Relaxed surfaces of Zn (P63/mmc)

Miller indices refer to the conventional cell with roughly a = 2.6 Å, c = 4.8 Å. A slab's termination, or an adsorbate's site, needn't be the most stable one. Unless it was free, the lattice is the bulk crystal's, which may come from another functional.

A (10-10) slab (Zn14), relaxed in r2SCAN+rVV10:
14
Lattice="2.6164 0 0 0 4.7497 0 0 0 28.2903" pbc="T T F"
Zn 1.308 3.562 7.107
Zn 0 1.187 7.276
Zn 0 3.562 9.435
Zn 1.308 1.187 9.727
Zn 1.308 3.562 11.691
Zn 0 1.187 12.056
Zn 0 3.562 13.947
Zn 1.308 1.187 14.344
Zn 1.308 3.562 16.234
Zn 0 1.187 16.599
Zn 0 3.562 18.563
Zn 1.308 1.187 18.855
Zn 1.308 3.562 21.014
Zn 0 1.187 21.183

A (0001) slab (Zn6), relaxed in r2SCAN+rVV10:
6
Lattice="2.6164 0 0 -1.3082 2.2658 0 0 0 25.8143" pbc="T T F"
Zn 1.308 0.755 7.078
Zn 0 1.511 9.48
Zn 1.308 0.755 11.77
Zn 0 1.511 14.044
Zn 1.308 0.755 16.334
Zn 0 1.511 18.736

A (11-23) slab (Zn30), relaxed in r2SCAN+rVV10:
30
Lattice="4.5317 0 0 2.2658 6.1613 0 0 0 28.5628" pbc="T T F"
Zn 3.95 2.579 7.552
Zn 1.753 1.328 7.702
Zn 1.699 3.822 7.724
Zn 3.975 5.039 7.691
Zn 3.996 0.141 7.957
Zn 5.268 2.384 9.812
Zn 5.922 4.9 10.122
Zn 2.988 1.307 10.317
Zn 3.674 3.952 10.979
Zn 0.776 0.328 11.357
Zn 1.557 3.067 12.135
Zn 5.255 5.729 12.537
Zn 3.82 2.118 12.956
Zn 3.003 4.8 13.551
Zn 1.534 1.252 14.034
Zn 5.264 3.9 14.529
Zn 3.795 0.352 15.012
Zn 2.977 3.033 15.607
Zn 3.808 5.584 16.026
Zn 5.24 2.085 16.428
Zn 6.021 4.824 17.205
Zn 3.123 1.2 17.584
Zn 3.81 3.845 18.246
Zn 0.875 0.252 18.441
Zn 1.53 2.768 18.75
Zn 2.802 5.011 20.606
Zn 0.567 1.33 20.838
Zn 2.823 0.113 20.872
Zn 5.044 3.824 20.861
Zn 2.847 2.573 21.01

A (30-32) slab (Zn30), relaxed in r2SCAN+rVV10 with the first 12 atoms held:
30
Lattice="2.6164 0 0 0 14.9524 0 0 0 24.7363" pbc="T T F"
Zn 1.308 2.25 10.569
Zn 0 4.742 10.569
Zn 0 11.99 11.289
Zn 1.308 14.482 11.289
Zn 1.308 6.777 12.008
Zn 0 9.269 12.008
Zn 0 1.564 12.728
Zn 1.308 4.056 12.728
Zn 1.308 11.303 13.448
Zn 0 13.795 13.448
Zn 0 6.09 14.168
Zn 1.308 8.582 14.168
Zn 1.308 7.959 7.462
Zn 0 10.127 7.486
Zn 1.308 1.177 8.02
Zn 0 3.316 8.292
Zn 1.308 5.544 8.321
Zn 1.308 12.09 8.472
Zn 0 14.19 8.987
Zn 0 7.471 9.791
Zn 1.308 9.853 9.889
Zn 1.308 0.979 14.847
Zn 0 3.361 14.945
Zn 0 11.594 15.749
Zn 1.308 13.695 16.265
Zn 1.308 5.288 16.415
Zn 0 7.516 16.444
Zn 1.308 9.655 16.716
Zn 0 0.705 17.251
Zn 1.308 2.873 17.274

A (11-23) slab (Zn60), relaxed in r2SCAN+rVV10:
60
Lattice="4.5317 0 0 0 12.3226 0 0 0 29.067" pbc="T T F"
Zn 3.907 2.538 7.477
Zn 1.721 1.272 7.746
Zn 1.673 3.759 7.756
Zn 3.994 4.998 7.847
Zn 1.764 6.223 8.14
Zn 4.055 7.471 8.227
Zn 1.807 8.717 8.18
Zn 4.079 9.938 8.187
Zn 3.978 0.159 8.251
Zn 1.72 11.191 8.312
Zn 0.501 2.255 9.827
Zn 1.091 4.762 10.265
Zn 3.337 11.033 10.413
Zn 2.724 1.235 10.494
Zn 3.248 6.18 10.495
Zn 0.994 7.405 10.523
Zn 1.073 10.019 10.889
Zn 3.404 3.743 11.101
Zn 3.342 8.633 11.394
Zn 0.456 0.335 11.588
Zn 1.238 2.922 12.209
Zn 0.312 5.745 12.555
Zn 2.64 11.912 12.704
Zn 1.2 8.378 12.941
Zn 3.488 2.107 13.197
Zn 2.608 4.822 13.423
Zn 0.35 10.859 13.493
Zn 3.45 7.552 13.887
Zn 1.197 1.223 14.207
Zn 0.365 3.908 14.534
Zn 2.637 10.069 14.534
Zn 1.197 6.593 14.86
Zn 3.45 0.263 15.18
Zn 2.608 2.994 15.644
Zn 0.35 9.279 15.574
Zn 3.488 5.708 15.87
Zn 1.2 11.76 16.126
Zn 2.64 8.227 16.363
Zn 0.312 2.071 16.512
Zn 1.238 4.894 16.858
Zn 0.456 7.481 17.479
Zn 3.342 11.506 17.673
Zn 3.404 4.073 17.966
Zn 1.073 10.119 18.178
Zn 0.994 0.41 18.544
Zn 3.248 1.636 18.572
Zn 2.724 6.581 18.573
Zn 3.337 9.106 18.654
Zn 1.091 3.054 18.802
Zn 0.501 5.56 19.24
Zn 4.055 0.345 20.84
Zn 3.978 7.657 20.816
Zn 1.72 8.947 20.755
Zn 1.764 1.593 20.927
Zn 4.079 10.2 20.88
Zn 1.807 11.422 20.887
Zn 3.994 2.818 21.22
Zn 1.673 4.057 21.311
Zn 1.721 6.543 21.321
Zn 3.907 5.278 21.59

A (11-23) slab (Zn80), relaxed in r2SCAN+rVV10:
80
Lattice="4.5317 0 0 0 12.3226 0 0 0 34.1093" pbc="T T F"
Zn 3.978 2.636 7.389
Zn 1.793 1.371 7.663
Zn 1.734 3.857 7.661
Zn 4.062 5.102 7.707
Zn 1.825 6.316 8.044
Zn 4.132 7.568 8.129
Zn 4.043 0.271 8.218
Zn 1.88 8.809 8.196
Zn 4.149 10.04 8.153
Zn 1.788 11.299 8.284
Zn 0.567 2.341 9.755
Zn 1.171 4.837 10.179
Zn 3.336 6.255 10.386
Zn 3.416 11.096 10.384
Zn 2.81 1.332 10.467
Zn 1.071 7.466 10.508
Zn 1.153 10.064 10.899
Zn 3.495 3.863 11.11
Zn 3.406 8.681 11.384
Zn 0.566 0.386 11.511
Zn 1.323 2.999 12.129
Zn 0.413 5.762 12.526
Zn 2.748 11.952 12.666
Zn 1.244 8.378 12.969
Zn 3.58 2.212 13.157
Zn 2.73 4.879 13.516
Zn 0.473 10.941 13.491
Zn 3.498 7.49 13.911
Zn 1.286 1.304 14.11
Zn 2.767 10.042 14.433
Zn 0.492 3.975 14.532
Zn 1.266 6.588 14.943
Zn 3.564 0.391 15.073
Zn 0.485 9.233 15.503
Zn 2.767 3.155 15.598
Zn 3.539 5.831 16.06
Zn 1.289 11.889 16.07
Zn 0.501 2.26 16.563
Zn 2.752 8.417 16.553
Zn 1.277 4.951 17.038
Zn 3.543 11.021 17.071
Zn 2.767 1.39 17.546
Zn 0.486 7.555 17.557
Zn 3.555 4.083 18.039
Zn 1.274 10.142 18.05
Zn 0.501 0.495 18.511
Zn 2.751 6.739 18.606
Zn 1.298 3.259 19.036
Zn 3.532 9.384 19.166
Zn 2.758 11.997 19.578
Zn 0.501 5.93 19.677
Zn 3.552 2.345 20
Zn 1.232 8.482 20.199
Zn 2.738 5.031 20.619
Zn 0.464 11.093 20.593
Zn 1.314 1.438 20.952
Zn 3.51 7.594 21.14
Zn 0.482 4.02 21.443
Zn 2.678 10.21 21.583
Zn 3.588 0.651 21.98
Zn 2.832 3.263 22.598
Zn 1.14 7.291 22.726
Zn 1.229 12.109 23
Zn 3.419 5.908 23.211
Zn 0.544 2.317 23.642
Zn 3.337 8.507 23.601
Zn 1.15 4.876 23.725
Zn 1.071 9.717 23.724
Zn 3.437 11.135 23.93
Zn 2.833 1.308 24.354
Zn 4.054 4.674 25.825
Zn 1.777 3.378 25.892
Zn 4.146 7.163 25.913
Zn 1.883 5.932 25.956
Zn 1.866 8.404 25.981
Zn 4.091 9.656 26.066
Zn 4.059 2.278 26.446
Zn 1.796 10.87 26.403
Zn 4 12.115 26.449
Zn 1.713 1.014 26.72

A (20-21) slab (Zn28), relaxed in r2SCAN+rVV10 with the first 12 atoms held:
28
Lattice="2.6164 0 0 1.3082 9.7659 0 0 0 28.4497" pbc="T T F"
Zn 2.616 9.694 11.378
Zn 1.308 7.209 11.562
Zn 1.308 4.549 12.48
Zn 2.616 2.063 12.664
Zn 1.308 9.169 13.582
Zn 2.616 6.683 13.766
Zn 2.616 4.023 14.684
Zn 1.308 1.538 14.868
Zn 2.616 8.643 15.786
Zn 1.308 6.158 15.97
Zn 1.308 3.497 16.888
Zn 2.616 1.012 17.072
Zn 1.308 1.169 7.038
Zn 1.309 8.655 7.127
Zn 2.616 3.399 7.396
Zn 1.309 5.596 7.978
Zn 2.616 7.668 9.212
Zn 2.616 0.586 9.286
Zn 1.309 2.708 10.284
Zn 2.617 5.077 10.257
Zn 2.616 5.629 18.192
Zn 1.307 7.999 18.166
Zn 1.308 0.354 19.164
Zn 2.616 3.038 19.237
Zn 1.308 5.11 20.471
Zn 2.616 7.307 21.054
Zn 1.308 2.051 21.323
Zn 1.308 9.537 21.411

A (30-32) slab (Zn30), relaxed in r2SCAN+rVV10 with the first 10 atoms held:
30
Lattice="2.6164 0 0 0 14.9524 0 0 0 24.0166" pbc="T T F"
Zn 1.308 6.777 10.569
Zn 0 9.269 10.569
Zn 0 1.564 11.289
Zn 1.308 4.056 11.289
Zn 1.308 11.303 12.008
Zn 0 13.795 12.008
Zn 0 6.09 12.728
Zn 1.308 8.582 12.728
Zn 1.308 0.877 13.448
Zn 0 3.369 13.448
Zn 0 3.365 6.907
Zn 1.308 5.682 7.182
Zn 0 0.072 7.632
Zn 1.308 12.743 7.559
Zn 0 7.737 8.183
Zn 1.308 10.073 8.318
Zn 1.308 2.105 8.882
Zn 0 4.689 9.249
Zn 0 11.99 9.781
Zn 1.308 14.45 9.899
Zn 0 10.648 14.118
Zn 1.308 13.107 14.236
Zn 1.308 5.457 14.768
Zn 0 8.041 15.135
Zn 0 0.072 15.699
Zn 1.308 2.409 15.834
Zn 1.308 10.073 16.384
Zn 0 12.355 16.458
Zn 0 4.464 16.835
Zn 1.308 6.78 17.11

A (11-22) slab (Zn28), relaxed in r2SCAN+rVV10:
28
Lattice="4.5317 0 0 0 5.4227 0 0 0 28.8359" pbc="T T F"
Zn 1.145 1.293 7.116
Zn 1.121 4.004 7.116
Zn 3.382 2.639 7.303
Zn 3.416 5.351 7.303
Zn 0.74 2.634 9.337
Zn 1.526 5.345 9.337
Zn 3.017 1.847 10.281
Zn 3.78 4.559 10.281
Zn 0.719 1.223 11.54
Zn 1.547 3.935 11.54
Zn 2.999 0.573 12.674
Zn 3.799 3.285 12.674
Zn 1.543 2.631 13.817
Zn 0.723 5.342 13.817
Zn 3.808 2.089 15.019
Zn 2.989 4.801 15.019
Zn 1.533 1.435 16.162
Zn 0.733 4.147 16.162
Zn 3.812 0.786 17.296
Zn 2.985 3.497 17.296
Zn 1.514 0.161 18.555
Zn 0.752 2.873 18.555
Zn 3.006 2.086 19.499
Zn 3.792 4.798 19.499
Zn 1.116 2.081 21.533
Zn 1.15 4.792 21.533
Zn 3.387 0.716 21.72
Zn 3.411 3.427 21.72

A (11-20) slab (Zn48), relaxed in r2SCAN+rVV10:
48
Lattice="4.7497 0 0 0 9.0633 0 0 0 29.6381" pbc="T T F"
Zn 1.187 6.149 7.141
Zn 3.562 7.446 7.141
Zn 3.562 5.085 7.926
Zn 1.187 8.51 7.926
Zn 3.562 0.632 8.303
Zn 1.187 3.9 8.303
Zn 1.187 1.57 9.34
Zn 3.562 2.962 9.34
Zn 1.187 6.151 9.723
Zn 3.562 7.444 9.723
Zn 3.562 5.17 10.801
Zn 1.187 8.425 10.801
Zn 3.562 0.745 10.892
Zn 1.187 3.787 10.892
Zn 1.187 1.537 12.136
Zn 3.562 2.994 12.136
Zn 1.187 6.087 12.241
Zn 3.562 7.508 12.241
Zn 3.562 0.749 13.496
Zn 1.187 3.782 13.496
Zn 3.562 5.237 13.504
Zn 1.187 8.358 13.504
Zn 1.187 1.538 14.808
Zn 3.562 2.994 14.808
Zn 1.187 6.069 14.831
Zn 3.562 7.526 14.831
Zn 3.562 0.705 16.134
Zn 1.187 3.826 16.134
Zn 3.562 5.281 16.142
Zn 1.187 8.314 16.142
Zn 1.187 1.555 17.397
Zn 3.562 2.976 17.397
Zn 1.187 6.069 17.502
Zn 3.562 7.526 17.502
Zn 3.562 5.276 18.746
Zn 1.187 8.319 18.746
Zn 3.562 0.638 18.837
Zn 1.187 3.893 18.837
Zn 1.187 1.619 19.915
Zn 3.562 2.913 19.915
Zn 1.187 6.102 20.298
Zn 3.562 7.493 20.298
Zn 3.562 5.163 21.335
Zn 1.187 8.432 21.335
Zn 3.562 0.553 21.712
Zn 1.187 3.978 21.712
Zn 1.187 1.617 22.497
Zn 3.562 2.915 22.497

A (10-11) slab (Zn32), relaxed in r2SCAN+rVV10 with the first 14 atoms held:
32
Lattice="2.6164 0 0 0 10.525 0 0 0 30.3004" pbc="T T F"
Zn 1.308 3.082 11.401
Zn 0 8.345 11.401
Zn 0 4.901 13.105
Zn 1.308 10.163 13.105
Zn 0 2.107 13.446
Zn 1.308 7.369 13.446
Zn 1.308 3.925 15.15
Zn 0 9.187 15.15
Zn 1.308 1.131 15.491
Zn 0 6.394 15.491
Zn 0 2.949 17.195
Zn 1.308 8.212 17.195
Zn 0 0.156 17.536
Zn 1.308 5.418 17.536
Zn 0 2.602 6.896
Zn 1.308 4.8 7.165
Zn 0 0.056 7.783
Zn 0 6.655 8.443
Zn 1.308 1.892 9.109
Zn 1.308 8.787 9.093
Zn 0 4.191 9.473
Zn 0 0.505 10.935
Zn 1.308 5.982 10.964
Zn 0 7.157 19.134
Zn 1.308 1.841 19.333
Zn 0 4.278 19.559
Zn 1.308 9.571 19.611
Zn 1.308 6.002 21.143
Zn 0 1.538 21.729
Zn 0 8.092 21.673
Zn 1.308 3.653 21.902
Zn 1.308 10.066 22.405

A (21-34) slab (Zn30), relaxed in r2SCAN+rVV10 with the first 12 atoms held:
30
Lattice="6.5647 0 0 -3.1282 6.1751 0 0 0 24.1274" pbc="T T F"
Zn 1.689 2.518 10.211
Zn 3.928 4.207 10.443
Zn 0.125 4.497 10.906
Zn 5.493 0.011 11.138
Zn 1.689 0.301 11.601
Zn 3.928 1.99 11.832
Zn 0.125 2.28 12.295
Zn 2.364 3.969 12.527
Zn -1.439 4.259 12.99
Zn 0.8 5.948 13.221
Zn 0.125 0.063 13.684
Zn 2.364 1.752 13.916
Zn 4.571 1.87 7.507
Zn 2.166 1.066 7.676
Zn 0.924 5.379 7.694
Zn 6.405 0.119 7.786
Zn 0.399 2.812 7.761
Zn 2.781 3.653 7.885
Zn -1.415 4.546 8.114
Zn 3.47 0.615 9.767
Zn -0.92 2.275 9.89
Zn 4.973 1.996 14.237
Zn 0.583 3.655 14.36
Zn 2.34 5.9 16.014
Zn 1.272 0.617 16.242
Zn 4.213 4.151 16.342
Zn 3.654 1.459 16.367
Zn 0.001 5.066 16.433
Zn 1.887 3.204 16.451
Zn -0.518 2.4 16.621

A (31-40) slab (Zn34), relaxed in r2SCAN+rVV10 with the first 14 atoms held:
34
Lattice="4.7497 0 0 0 9.4334 0 0 0 24.4138" pbc="T T F"
Zn 1.187 1.814 10.112
Zn 3.562 0.363 10.531
Zn 1.187 4.354 10.741
Zn 3.562 2.903 11.16
Zn 1.187 6.894 11.369
Zn 3.562 5.442 11.788
Zn 1.187 0 11.997
Zn 3.562 7.982 12.416
Zn 1.187 2.54 12.626
Zn 3.562 1.088 13.045
Zn 1.187 5.08 13.254
Zn 3.562 3.628 13.673
Zn 1.187 7.619 13.883
Zn 3.562 6.168 14.302
Zn 1.187 8.1 7.075
Zn 3.562 6.897 7.448
Zn 3.562 9.401 7.424
Zn 1.187 1.154 7.612
Zn 1.187 3.618 8.244
Zn 3.562 2.325 8.31
Zn 1.187 6.134 8.673
Zn 3.562 4.766 9.036
Zn 1.187 8.707 9.568
Zn 3.562 7.289 9.933
Zn 1.187 0.693 14.481
Zn 3.562 8.708 14.846
Zn 1.187 3.216 15.377
Zn 3.562 1.848 15.741
Zn 1.187 5.657 16.104
Zn 3.562 4.365 16.17
Zn 3.562 6.828 16.802
Zn 1.187 1.085 16.966
Zn 1.187 8.014 16.989
Zn 3.562 9.315 17.339
